Relaxed structures from a DFT study of these cases:
- an O vacancy near the interface of amorphous Al2O3 on amorphous In3GaZn2O8
- an O vacancy with added H near the interface of amorphous Al2O3 on amorphous In3GaZn2O8

They can include metastable forms and reference structures, such as a clean host or a free molecule. Learned potentials proposed many of the starting structures, and made any amorphous part.

A periodic cell (Al52Ga10HIn30O157Zn20, charge +3), relaxed in r2SCAN:
270
Lattice="11 0 0 0 11 0 0 0 26.1985" pbc="T T T"
O 0.358 10.1 0.209
O 7.541 9.445 0.271
In 8.274 3.49 0.36
In 2.54 3.781 0.592
O 5.567 7.108 0.571
Zn 6.901 0.2 0.834
Zn 3.563 0.388 0.772
Ga 5.741 5.235 1.041
O 9.241 5.179 0.982
In 3.512 7.465 1.098
In 9.405 9.146 1.117
O 5.985 3.195 1.169
O 1.369 7.754 1.186
O 3.86 5.223 1.411
In 0.102 6.066 1.412
Zn 0.051 2.53 1.582
O 9.193 2.267 1.745
O 3.284 9.714 1.73
O 3.305 2.096 1.899
Zn 1.348 9.737 1.95
O 1.031 4.07 2.279
O 9.437 7.51 2.44
O 5.854 0.135 2.478
O 0.862 0.864 2.532
O 8.848 10.561 2.599
Zn 8.454 5.748 2.668
In 5.328 2.152 2.82
O 6.526 5.647 2.768
O 4.015 7.299 3.165
Ga 2.338 1.593 3.429
Zn 4.134 5.222 3.389
Ga 10.339 0.193 3.465
Zn 8.885 2.795 3.548
In 4.334 9.543 3.531
O 0.227 9.509 3.616
O 0.581 6.594 3.67
O 7.171 2.027 3.961
O 9.444 4.577 4.035
Ga 10.187 7.801 4.138
O 4.702 3.57 4.244
Zn 2.356 7.189 4.244
In 7.287 10.759 4.17
O 3.583 0.467 4.262
In 0.641 4.52 4.33
O 6.165 8.995 4.268
In 6.399 6.948 4.55
O 10.047 1.546 4.643
O 1.762 2.635 4.841
O 2.664 5.362 4.824
O 8.527 7.203 5.06
O 3.009 8.78 5.182
Zn 1.222 9.527 5.304
In 6.365 2.933 5.657
O 6.833 5.049 5.706
O 8.801 10.23 5.653
O 10.845 8.208 5.928
Zn 4.324 0.57 6.035
O 6.378 0.594 6.031
In 3.209 3.862 6.039
In 8.948 5.124 6.05
Zn 1.203 1.584 6.415
O 0.09 4.877 6.383
O 5.285 7.099 6.375
In 9.127 1.113 6.499
O 4.561 2.428 6.654
O 8.21 3.056 6.808
O 1.429 10.688 6.78
In 8.832 8.498 6.866
Zn 0.416 6.661 7.02
In 3.916 8.393 7.098
Zn 5.859 5.546 7.323
O 10.725 1.665 7.622
O 2.122 2.923 7.626
O 9.385 6.566 7.669
O 4.319 10.416 7.656
O 1.836 7.89 7.836
In 6.423 10.914 8.048
O 4.207 4.799 8.126
Ga 0.946 9.605 8.143
O 7.232 8.94 8.184
O 8.322 0.741 8.484
In 3.959 2.687 8.694
O 10.196 9.375 8.806
In 7.789 2.896 8.906
In 0.369 3.118 8.863
O 5.921 1.885 8.963
O 6.891 4.907 8.952
Zn 8.657 5.75 9.227
O 4.388 8.221 9.387
O 9.559 4.014 9.695
Zn 2.399 7.667 9.725
O 1.788 9.835 9.799
In 3.899 10.294 9.857
In 4.955 5.241 10.044
O 3.176 1.264 10.064
In 6.596 8.4 10.089
In 9.262 0.213 10.229
O 1.801 3.699 10.283
Ga 10.18 8.232 10.289
O 5.98 10.477 10.308
O 8.559 7.333 10.439
O 10.767 1.595 10.513
O 0.588 7.1 10.463
Zn 1.374 0.547 10.647
O 4.598 3.363 10.837
Zn 5.976 1.704 10.935
O 7.983 1.868 11.015
O 3.222 6.322 10.969
O 6.077 6.544 11.198
In 1.366 5.396 11.343
Ga 2.962 2.717 11.509
O 9.955 9.6 11.606
In 9.543 3.103 11.752
Zn 7.948 6.407 12.074
In 4.472 7.603 12.116
O 3.58 9.567 12.066
O 1.936 1.37 12.342
O 6.212 8.756 12.492
O 10.984 4.378 12.565
O 8.096 4.568 12.623
O 5.114 1.355 12.674
Zn 5.351 10.467 12.759
O 2.659 4.119 12.88
Ga 9.922 8.861 13.335
O 9.865 1.454 13.396
H 7.868 2.176 13.526
O 8.585 7.594 13.489
In 2.309 9.168 13.637
Ga 0.702 1.184 13.654
Al 1.145 4.002 13.817
O 0.529 7.983 13.795
O 3.512 7.248 13.928
Zn 3.774 5.208 14.042
O 5.441 4.081 14.057
Al 7.19 4.372 14.07
Ga 5.476 2.226 14.188
O 7.488 2.512 14.36
In 7.014 8.568 14.449
O 1.148 10.664 14.539
O 6.248 10.482 14.621
O 1.001 2.597 14.77
O 1.302 5.321 14.889
O 9.376 9.832 14.861
Al 0.65 6.903 15.234
In 9.145 0.962 15.328
O 7.285 5.617 15.328
O 3.099 9.319 15.591
O 5.162 1.64 15.905
Al 3.637 7.607 15.934
O 5.616 7.634 15.865
O 3.984 5.748 15.956
O 10.09 7.138 16.025
Al 6.034 0.086 16.242
Al 1.819 10.39 16.265
O 2.885 3.463 16.393
Al 5.707 5.769 16.379
O 1.922 7.067 16.421
Al 9.762 8.901 16.355
Al 8.48 6.429 16.497
Al 1.222 2.555 16.588
Al 2.226 5.158 16.592
O 8.053 8.281 16.633
O 10.337 1.993 16.686
O 7.741 0.305 16.763
O 2.016 1.01 16.867
Al 4.402 2.868 17.033
O 0.269 9.638 16.953
O 5.69 4.133 17.225
O 0.521 4.19 17.166
O 5.427 9.838 17.331
O 8.812 4.956 17.384
Al 9.801 3.482 17.51
Al 6.413 8.275 17.463
O 7.998 2.705 17.837
O 6.779 6.388 17.796
O 3.987 7.709 17.889
Al 7.247 4.246 18.11
O 2.57 10.124 18.171
Al 7.866 1.072 18.39
O 2.506 5.261 18.374
Al 4.1 9.374 18.418
O 4.164 1.921 18.47
Al 2.479 1.011 18.743
Al 0.825 9.528 18.702
O 1.37 2.476 18.787
Al 2.727 6.901 18.901
Al 1.128 4.31 19.079
O 6.416 0.476 19.19
O 1.328 7.912 19.183
O 6.763 8.483 19.202
O 9.313 0.744 19.349
O 10.082 3.375 19.291
O 10.139 9.002 19.277
O 0.002 5.642 19.483
O 0.797 0.134 19.56
Al 10.845 1.761 19.584
Al 7.194 6.753 19.659
O 7.465 4.684 19.819
Al 10.668 7.346 19.924
Al 5.019 1.442 19.996
Al 9.404 4.959 20.038
O 8.903 6.739 19.953
O 4.513 9.3 20.17
Al 9.458 10.242 20.3
O 3.319 0.757 20.412
Al 6.348 9.903 20.355
O 3.431 6.72 20.515
O 5.906 6.326 20.803
O 5.876 2.763 20.939
O 1.852 4.229 20.857
O 7.95 10.124 21.098
O 0.419 1.844 21.291
Al 6.063 4.578 21.306
Al 4.81 7.684 21.314
O 5.531 0.288 21.429
Al 0.931 0.135 21.505
O 2.017 9.746 21.549
Al 2.923 5.442 21.607
O 0.094 7.365 21.647
Al 3.744 10.358 21.557
O 9.737 4.652 21.739
O 10.388 10.348 21.764
O 6.176 8.696 21.954
Al 1.371 3.045 22.084
O 4.341 4.521 22.177
Al 6.438 1.616 22.293
Al 1.658 8.107 22.404
Al 0.116 5.721 22.586
O 3.621 8.292 22.561
O 8.121 2.143 22.654
Al 7.543 9.483 22.703
O 7.13 4.766 22.796
O 1.906 6.279 22.769
Al 8.684 3.867 22.914
O 2.763 2.357 22.976
O 0.665 4.027 23.302
O 0.992 0.369 23.446
O 3.934 10.86 23.352
Al 4.121 3.358 23.506
O 8.977 8.838 23.52
Al 10.441 9.96 23.475
O 7.019 0.011 23.611
O 5.561 2.329 23.684
Al 2.615 0.843 23.905
O 0.722 8.749 23.883
O 10.07 5.877 24.009
O 5.016 6.429 23.967
Al 6.537 5.711 24.212
Al 4.135 7.88 24.196
Al 8.422 1.336 24.256
Al 5.379 10.763 24.391
O 9.256 3.37 24.547
Al 9.29 7.335 24.506
O 9.797 0.284 24.585
O 7.569 7.04 24.84
O 5.397 9.048 24.803
Al 10.954 4.037 24.908
O 3.994 3.385 25.282
O 2.818 8.038 25.344
Al 0.468 0.682 25.385
O 6.55 4.544 25.545
O 2.287 0.734 25.587
Al 5.666 2.583 25.604
O 7.427 1.743 25.675
Al 1.02 8.416 25.652
O 0.349 2.432 25.821
Al 6.563 8.162 25.814
O 5.156 0.744 25.856
O 10.255 7.797 25.9
O 1.021 5.013 25.958

A periodic cell (Al52Ga10HIn30O157Zn20, charge +3), relaxed in r2SCAN:
270
Lattice="11 0 0 0 11 0 0 0 26.1985" pbc="T T T"
O 0.363 10.098 0.202
In 8.298 3.483 0.321
O 7.535 9.432 0.261
In 2.532 3.752 0.588
O 5.572 7.087 0.596
Zn 6.907 0.191 0.83
Zn 3.566 0.365 0.766
Ga 5.737 5.206 1.048
O 9.253 5.162 0.998
In 3.509 7.437 1.102
In 9.406 9.143 1.1
O 5.967 3.171 1.163
O 1.366 7.748 1.199
O 3.852 5.199 1.413
In 0.108 6.051 1.418
Zn 0.046 2.508 1.57
O 9.186 2.25 1.717
O 3.284 9.691 1.724
O 3.298 2.071 1.897
Zn 1.345 9.735 1.945
O 1.034 4.031 2.291
O 9.43 7.5 2.418
O 5.844 0.111 2.468
O 0.854 0.837 2.529
O 8.835 10.558 2.569
Zn 8.45 5.737 2.667
In 5.314 2.13 2.809
O 6.526 5.609 2.77
O 4.013 7.266 3.176
Ga 2.324 1.576 3.422
Zn 4.091 5.182 3.385
Ga 10.321 0.171 3.461
Zn 8.872 2.789 3.509
In 4.321 9.521 3.524
O 0.21 9.487 3.607
O 0.568 6.554 3.663
O 7.165 2.015 3.936
O 9.442 4.555 4.045
Ga 10.18 7.773 4.105
In 7.274 10.735 4.137
O 4.682 3.542 4.244
Zn 2.342 7.156 4.239
O 3.572 0.446 4.25
In 0.626 4.478 4.343
O 6.144 8.975 4.283
In 6.354 6.914 4.525
O 10.044 1.553 4.609
O 2.635 5.329 4.833
O 1.762 2.605 4.851
O 8.505 7.162 5.014
O 2.97 8.764 5.162
Zn 1.183 9.504 5.302
In 6.359 2.917 5.63
O 8.83 10.22 5.572
O 6.817 5.026 5.695
O 10.821 8.16 5.904
Zn 4.322 0.555 6.01
O 6.381 0.582 5.998
In 3.212 3.837 6.047
In 8.927 5.096 6.05
O 5.205 7.026 6.331
In 9.108 1.103 6.446
Zn 1.198 1.544 6.409
O 0.076 4.822 6.429
O 4.575 2.4 6.657
O 8.188 3.041 6.804
In 8.814 8.463 6.764
O 1.389 10.652 6.789
Zn 0.378 6.625 7.031
In 3.883 8.374 7.057
Zn 5.842 5.513 7.308
O 10.695 1.68 7.573
O 2.131 2.873 7.63
O 4.301 10.409 7.634
O 9.341 6.54 7.662
O 1.781 7.856 7.827
O 7.167 8.9 7.963
In 6.401 10.901 8.009
O 4.179 4.744 8.099
Ga 0.931 9.571 8.158
O 8.303 0.694 8.411
In 3.968 2.622 8.688
In 0.352 3.159 8.775
O 10.179 9.371 8.835
In 7.792 2.867 8.896
O 5.917 1.832 9.015
O 6.862 4.884 8.95
Zn 8.653 5.708 9.252
O 4.341 8.154 9.251
O 9.566 3.98 9.708
Zn 2.361 7.641 9.71
In 6.515 8.266 9.795
O 1.811 9.778 9.803
In 3.923 10.251 9.854
In 4.875 5.231 10.008
In 9.277 0.122 10.116
O 3.194 1.224 10.069
O 6.019 10.29 10.248
O 1.712 3.689 10.306
Ga 10.139 8.209 10.315
O 10.794 1.496 10.409
O 8.491 7.354 10.383
O 0.532 7.059 10.454
Zn 1.409 0.503 10.65
O 4.551 3.367 10.843
O 8.015 1.85 10.917
Zn 5.995 1.761 10.976
O 3.186 6.333 10.966
O 6.014 6.578 11.09
In 1.319 5.395 11.368
Ga 2.915 2.738 11.5
O 9.954 9.589 11.607
In 9.679 2.834 11.711
Zn 7.713 6.815 12.127
O 3.646 9.554 12.056
In 4.476 7.577 12.153
O 1.944 1.38 12.329
O 10.85 4.375 12.606
O 5.281 1.314 12.693
O 6.23 8.61 12.669
O 8.201 4.884 12.766
Zn 5.453 10.412 12.774
O 2.575 4.176 12.872
H 9.159 5.026 12.936
O 9.966 1.395 13.321
Ga 9.96 8.959 13.38
O 8.656 7.66 13.564
In 2.364 9.16 13.649
Ga 0.767 1.173 13.696
Al 1.08 4.043 13.844
O 0.545 8.032 13.83
O 3.489 7.228 13.939
O 5.519 4.106 13.954
Zn 3.821 5.139 14.056
Ga 5.762 2.215 14.185
Al 7.255 4.383 14.206
O 7.595 2.665 14.517
O 1.217 10.655 14.542
In 7.083 8.621 14.582
O 6.284 10.525 14.65
O 1.01 2.62 14.768
O 1.215 5.359 14.912
O 9.376 9.932 14.883
In 8.997 1.161 15.217
Al 0.637 6.964 15.28
O 7.3 5.697 15.39
O 3.129 9.319 15.613
O 5.185 1.675 15.881
O 3.999 5.751 15.95
Al 3.651 7.609 15.946
O 5.611 7.664 15.919
O 10.086 7.219 16.087
Al 6.032 0.13 16.271
Al 1.849 10.402 16.277
O 2.878 3.488 16.383
Al 5.717 5.816 16.417
O 1.938 7.074 16.444
Al 9.756 9.003 16.38
O 10.305 2.04 16.635
Al 1.204 2.57 16.589
Al 2.211 5.172 16.599
Al 8.49 6.486 16.576
O 8.045 8.35 16.674
O 7.743 0.345 16.767
O 2.017 1.033 16.86
Al 4.414 2.893 16.994
O 0.297 9.667 16.961
O 0.522 4.208 17.183
O 5.698 4.171 17.237
O 8.823 4.989 17.425
O 5.425 9.875 17.362
Al 9.793 3.496 17.519
Al 6.4 8.312 17.507
O 6.799 6.43 17.837
O 8.007 2.735 17.882
O 3.996 7.724 17.913
Al 7.25 4.269 18.131
O 2.577 10.153 18.173
Al 7.883 1.089 18.387
O 4.18 1.946 18.44
O 2.505 5.273 18.38
Al 4.095 9.394 18.434
Al 2.494 1.04 18.726
Al 0.83 9.552 18.706
O 1.37 2.484 18.785
Al 2.723 6.914 18.9
Al 1.122 4.321 19.081
O 6.435 0.499 19.205
O 1.335 7.938 19.19
O 6.765 8.513 19.238
O 10.102 3.393 19.303
O 10.139 9.021 19.27
O 9.323 0.759 19.36
O 0.009 5.663 19.498
O 0.804 0.144 19.577
Al 10.855 1.772 19.595
Al 7.202 6.781 19.689
O 7.466 4.714 19.841
Al 10.677 7.369 19.93
Al 5.034 1.474 19.968
Al 9.41 4.978 20.05
O 8.912 6.764 19.976
O 4.512 9.327 20.187
Al 9.462 10.255 20.305
O 3.341 0.793 20.39
Al 6.353 9.935 20.372
O 3.433 6.732 20.511
O 5.908 6.354 20.826
O 5.88 2.794 20.923
O 1.859 4.232 20.853
O 7.958 10.134 21.116
O 0.422 1.852 21.303
Al 6.068 4.604 21.309
Al 4.799 7.71 21.313
O 5.537 0.321 21.436
Al 0.932 0.142 21.514
Al 3.756 10.414 21.545
Al 2.928 5.45 21.598
O 0.11 7.385 21.65
O 2.043 9.773 21.564
O 9.736 4.659 21.753
O 10.397 10.342 21.768
O 6.163 8.718 21.969
Al 1.382 3.052 22.084
O 4.345 4.531 22.175
Al 6.423 1.665 22.273
Al 1.679 8.114 22.41
Al 0.13 5.731 22.582
O 3.616 8.261 22.581
O 8.115 2.122 22.679
Al 7.552 9.463 22.705
O 7.134 4.757 22.801
O 1.913 6.279 22.764
Al 8.688 3.849 22.921
O 2.774 2.356 22.971
O 0.684 4.037 23.301
O 3.94 10.86 23.349
O 0.993 0.378 23.456
Al 4.12 3.372 23.509
O 8.988 8.819 23.514
Al 10.451 9.943 23.476
O 7.025 10.963 23.645
O 5.563 2.343 23.681
Al 2.622 0.846 23.908
O 0.741 8.753 23.887
O 10.121 5.901 24.021
O 5.014 6.391 24.014
Al 8.36 1.224 24.244
Al 6.546 5.691 24.224
Al 4.127 7.841 24.209
Al 5.373 10.727 24.396
Al 9.296 7.329 24.51
O 9.791 0.26 24.583
O 9.269 3.441 24.555
O 7.575 7.026 24.843
O 5.378 9.018 24.819
Al 10.963 4.069 24.9
O 3.992 3.375 25.283
Al 0.469 0.684 25.372
O 2.812 8.007 25.356
O 2.292 0.735 25.589
Al 5.664 2.57 25.602
O 6.559 4.526 25.556
O 7.427 1.728 25.665
Al 1.022 8.408 25.657
O 5.157 0.728 25.847
O 0.356 2.438 25.81
Al 6.556 8.139 25.823
O 10.258 7.799 25.9
O 1.036 5.015 25.971

A periodic cell (Al52Ga10HIn30O157Zn20, charge +3), relaxed in r2SCAN:
270
Lattice="11 0 0 0 11 0 0 0 26.1985" pbc="T T T"
O 0.363 10.091 0.202
O 7.546 9.452 0.265
In 8.264 3.497 0.38
In 2.543 3.774 0.603
O 5.563 7.114 0.578
Zn 6.927 0.213 0.838
Zn 3.58 0.381 0.78
Ga 5.737 5.239 1.047
O 9.239 5.181 0.979
In 3.507 7.461 1.102
In 9.411 9.142 1.106
O 5.985 3.193 1.17
O 1.366 7.748 1.178
O 3.858 5.22 1.418
In 0.101 6.06 1.406
Zn 0.052 2.507 1.592
O 9.192 2.259 1.741
O 3.285 9.704 1.731
O 3.304 2.087 1.906
Zn 1.349 9.737 1.949
O 1.034 4.052 2.273
O 9.44 7.505 2.421
O 5.853 0.131 2.468
O 0.861 0.851 2.541
O 8.845 10.56 2.583
Zn 8.454 5.748 2.67
In 5.325 2.147 2.821
O 6.526 5.64 2.765
O 4.011 7.287 3.17
Ga 2.336 1.586 3.439
Zn 4.122 5.205 3.4
Ga 10.329 0.178 3.474
Zn 8.88 2.785 3.546
In 4.325 9.53 3.537
O 0.581 6.578 3.647
O 0.223 9.497 3.606
O 7.168 2.019 3.961
O 9.44 4.567 4.022
Ga 10.188 7.786 4.119
Zn 2.35 7.173 4.247
In 7.277 10.751 4.16
O 3.58 0.455 4.262
O 4.695 3.554 4.25
In 0.639 4.507 4.322
O 6.156 8.987 4.273
In 6.385 6.935 4.546
O 10.048 1.545 4.64
O 2.658 5.347 4.83
O 1.761 2.628 4.852
O 8.522 7.186 5.032
O 2.991 8.772 5.178
Zn 1.207 9.523 5.302
O 8.813 10.228 5.611
In 6.348 2.922 5.656
O 6.831 5.036 5.7
O 10.837 8.188 5.905
Zn 4.311 0.568 6.036
O 6.369 0.59 6.028
In 8.944 5.107 6.04
In 3.186 3.864 6.079
O 5.236 7.049 6.346
Zn 1.175 1.59 6.425
O 0.083 4.876 6.355
In 9.108 1.103 6.488
O 4.546 2.419 6.67
O 8.187 3.041 6.814
In 8.834 8.486 6.824
O 1.401 10.687 6.777
Zn 0.402 6.646 7.018
In 3.897 8.368 7.085
Zn 5.851 5.522 7.316
O 10.691 1.681 7.617
O 2.101 2.899 7.66
O 9.367 6.548 7.656
O 4.305 10.406 7.653
O 1.806 7.874 7.828
In 6.404 10.91 8.046
O 4.185 4.773 8.118
O 7.184 8.916 8.06
Ga 0.931 9.594 8.137
O 8.309 0.7 8.467
In 3.942 2.656 8.715
O 10.176 9.348 8.773
In 7.785 2.871 8.911
In 0.354 3.057 8.936
O 5.899 1.845 9.009
O 6.867 4.893 8.954
Zn 8.67 5.699 9.22
O 4.349 8.16 9.306
O 9.547 3.984 9.734
Zn 2.363 7.637 9.722
O 1.775 9.813 9.792
In 3.887 10.26 9.837
In 6.566 8.303 9.924
In 4.908 5.256 10.029
O 3.184 1.239 10.109
In 9.265 0.199 10.215
O 1.81 3.679 10.319
Ga 10.155 8.202 10.252
O 5.976 10.329 10.325
O 0.551 7.052 10.447
O 8.527 7.318 10.391
O 10.78 1.553 10.511
Zn 1.383 0.513 10.696
O 4.582 3.386 10.856
Zn 5.977 1.859 10.996
O 7.968 1.855 10.959
O 3.193 6.319 10.999
O 6.054 6.583 11.152
In 1.329 5.369 11.371
Ga 2.961 2.697 11.55
O 9.962 9.57 11.57
In 9.453 3.063 11.859
O 3.575 9.554 12.006
Zn 7.922 6.412 12.053
In 4.478 7.613 12.121
O 1.926 1.366 12.395
O 10.98 4.326 12.62
O 8.083 4.594 12.61
O 6.16 8.743 12.642
Zn 5.458 10.494 12.573
O 5.109 1.347 12.679
O 2.655 4.09 12.927
O 9.889 1.414 13.313
Ga 9.949 8.816 13.29
O 8.603 7.573 13.456
In 2.346 9.19 13.616
Ga 0.671 1.148 13.688
O 0.572 7.969 13.757
Al 1.153 3.977 13.863
O 3.517 7.256 13.931
O 5.45 4.116 14.034
Zn 3.845 5.217 13.982
Al 7.233 4.314 14.095
Ga 5.609 2.229 14.18
O 7.439 2.574 14.431
In 7.092 8.607 14.476
O 1.172 10.641 14.547
O 6.568 10.653 14.624
O 9.379 9.805 14.796
In 8.606 0.886 14.935
O 0.959 2.576 14.869
O 1.324 5.299 14.945
Al 0.689 6.913 15.209
O 7.333 5.627 15.33
H 10.513 2.434 15.559
O 3.168 9.368 15.567
O 5.145 1.609 15.896
O 4.049 5.791 15.936
Al 3.702 7.656 15.897
O 5.665 7.672 15.856
O 10.133 7.158 16.003
O 9.849 2.16 16.231
Al 6.06 0.103 16.272
Al 9.791 8.94 16.319
Al 1.845 10.385 16.256
O 2.995 3.524 16.4
Al 5.77 5.788 16.352
O 1.98 7.121 16.367
Al 2.373 5.257 16.537
Al 8.533 6.435 16.476
O 8.098 8.283 16.639
Al 1.477 2.64 16.669
O 7.744 0.29 16.829
O 1.992 1.009 16.877
O 0.298 9.643 16.949
Al 4.499 2.855 17.032
O 0.452 4.042 17.149
O 5.723 4.152 17.22
O 5.437 9.831 17.314
O 8.814 4.989 17.43
Al 9.72 3.464 17.483
Al 6.454 8.285 17.466
O 6.773 6.408 17.813
O 3.995 7.711 17.884
O 7.987 2.728 17.952
Al 7.244 4.283 18.139
O 2.597 10.134 18.165
O 2.441 5.288 18.324
Al 7.873 1.07 18.412
Al 4.122 9.37 18.416
O 4.184 1.924 18.469
Al 0.836 9.538 18.698
Al 2.503 0.988 18.772
O 1.416 2.475 18.773
Al 2.727 6.913 18.891
Al 1.072 4.314 19.045
O 6.418 0.476 19.21
O 1.333 7.922 19.171
O 6.777 8.506 19.207
O 9.356 0.755 19.335
O 10.126 3.367 19.267
O 10.155 9.021 19.281
O 10.974 5.664 19.43
O 0.833 0.144 19.564
Al 10.88 1.766 19.614
Al 7.197 6.777 19.673
O 7.47 4.715 19.845
Al 10.667 7.361 19.916
Al 5.037 1.455 20.009
Al 9.397 4.978 20.021
O 8.903 6.766 19.98
O 4.52 9.308 20.172
Al 9.47 10.254 20.303
O 3.336 0.771 20.424
Al 6.356 9.918 20.362
O 3.432 6.721 20.5
O 1.831 4.251 20.84
O 5.906 6.341 20.812
O 5.889 2.775 20.95
O 7.961 10.15 21.102
O 0.449 1.848 21.302
Al 6.073 4.591 21.318
Al 4.812 7.696 21.309
O 5.537 0.299 21.441
Al 0.954 0.136 21.528
Al 2.92 5.45 21.596
O 0.113 7.363 21.632
O 2.037 9.748 21.55
Al 3.763 10.369 21.565
O 9.762 4.642 21.709
O 10.404 10.359 21.764
O 6.182 8.713 21.951
Al 1.386 3.064 22.084
O 4.339 4.532 22.17
Al 6.455 1.622 22.312
Al 1.667 8.108 22.404
Al 0.115 5.723 22.58
O 3.628 8.281 22.563
O 8.136 2.171 22.653
Al 7.544 9.508 22.706
O 7.145 4.787 22.804
O 1.908 6.277 22.771
Al 8.709 3.902 22.917
O 2.773 2.375 22.98
O 0.661 4.029 23.307
O 1.016 0.375 23.448
O 3.944 10.866 23.356
Al 4.13 3.381 23.512
O 8.975 8.848 23.514
Al 10.438 9.96 23.476
O 7.019 0.032 23.606
O 5.57 2.355 23.69
Al 2.635 0.86 23.913
O 0.724 8.752 23.874
O 10.013 5.871 23.962
O 5.012 6.417 23.983
Al 6.542 5.718 24.223
Al 4.139 7.874 24.201
Al 8.47 1.4 24.267
Al 5.39 10.765 24.396
O 9.271 3.343 24.548
Al 9.279 7.339 24.494
O 9.812 0.295 24.578
O 7.563 7.052 24.847
O 5.398 9.048 24.802
Al 10.973 3.989 24.92
O 3.995 3.389 25.288
O 2.818 8.033 25.341
Al 0.487 0.666 25.384
O 2.303 0.726 25.592
Al 5.669 2.584 25.606
O 6.557 4.551 25.554
Al 1.022 8.41 25.646
O 7.436 1.752 25.675
O 0.366 2.411 25.828
Al 6.56 8.169 25.824
O 5.164 0.749 25.855
O 10.258 7.79 25.88
O 1.015 5 25.953
